Relaxed structures: Fm-3m MgO(100) on P4/nmm PrOBr(001)

2 cells of MgO(100) on 1 of PrOBr(001), with [010] along [100]; the film is strained by −2.0% and −2.0% in the plane and +1.4% along its normal. The learned potential PET-MAD placed the film on the substrate, for up to three pairs of terminations. DFT then relaxed up to 6 Å on each side of the interface, with the rest of the substrate held and the rest of the film rigid, and the same atoms of each slab alone.

The interface (6 Br, 18 Mg, 24 O and 6 Pr atoms), relaxed in r2SCAN+rVV10:
54
Lattice="4.1023 0 0 0 4.1023 0 0 0 53.76" pbc="T T F"
Br 2.051 0.002 6.686
Pr 0.004 2.05 8.289
O 0.007 0.002 9.504
O 2.056 2.052 9.502
Pr 2.051 0.002 10.722
Br 0 2.051 12.231
Br 2.051 0 14.243
Pr 0 2.051 15.735
O 0 0 16.921
O 2.051 2.051 16.921
Pr 2.051 0 18.106
Br 0 2.051 19.598
Br 2.051 0 21.61
Pr 0 2.051 23.102
O 0 0 24.29
O 2.051 2.051 24.29
Pr 2.051 0 25.475
Br 4.102 2.052 27.046
O 4.097 0.011 30.117
O 2.046 2.062 30.117
Mg 4.097 2.062 30.128
Mg 2.046 0.011 30.182
O 2.046 0.011 32.272
Mg 4.097 0.011 32.264
Mg 2.046 2.062 32.264
O 4.097 2.062 32.267
Mg 2.046 0.011 34.397
O 4.097 0.011 34.394
O 2.046 2.062 34.394
Mg 4.097 2.062 34.394
O 2.046 0.011 36.521
Mg 4.097 0.011 36.521
Mg 2.046 2.063 36.521
O 4.097 2.063 36.521
Mg 2.046 0.011 38.642
O 4.097 0.011 38.642
O 2.046 2.063 38.642
Mg 4.097 2.063 38.642
O 2.046 0.011 40.763
Mg 4.097 0.011 40.763
Mg 2.046 2.063 40.763
O 4.097 2.063 40.763
Mg 2.045 0.01 42.886
O 4.096 0.01 42.867
O 2.045 2.061 42.867
Mg 4.096 2.061 42.886
O 2.044 0.009 44.983
Mg 4.096 0.009 45.003
Mg 2.045 2.06 45.003
O 4.095 2.06 44.983
Mg 2.045 0.008 47.115
O 4.096 0.008 47.127
O 2.045 2.059 47.127
Mg 4.096 2.059 47.115

The strained slab of Fm-3m MgO(100) alone (18 Mg and 18 O atoms), relaxed in r2SCAN+rVV10:
36
Lattice="4.1023 0 0 0 4.1023 0 0 0 30.24" pbc="T T F"
Mg 2.046 0.014 6.635
O 4.097 0.014 6.597
O 2.046 2.065 6.597
Mg 4.097 2.065 6.635
O 2.046 0.014 8.749
Mg 4.097 0.014 8.743
Mg 2.046 2.065 8.743
O 4.097 2.065 8.749
Mg 2.046 0.014 10.873
O 4.098 0.014 10.873
O 2.046 2.065 10.873
Mg 4.098 2.065 10.873
O 2.046 0.014 13
Mg 4.098 0.014 13
Mg 2.046 2.066 13
O 4.098 2.066 13
Mg 2.046 0.014 15.12
O 4.098 0.014 15.12
O 2.046 2.066 15.12
Mg 4.098 2.066 15.12
O 2.046 0.014 17.241
Mg 4.098 0.014 17.241
Mg 2.046 2.066 17.241
O 4.098 2.066 17.241
O 4.096 0.013 19.345
O 2.045 2.064 19.345
Mg 2.046 0.013 19.365
Mg 4.097 2.064 19.365
O 2.045 0.012 21.462
Mg 4.096 0.012 21.481
Mg 2.045 2.063 21.481
O 4.096 2.063 21.462
Mg 2.045 0.011 23.593
O 4.096 0.011 23.606
O 2.045 2.062 23.606
Mg 4.096 2.062 23.593
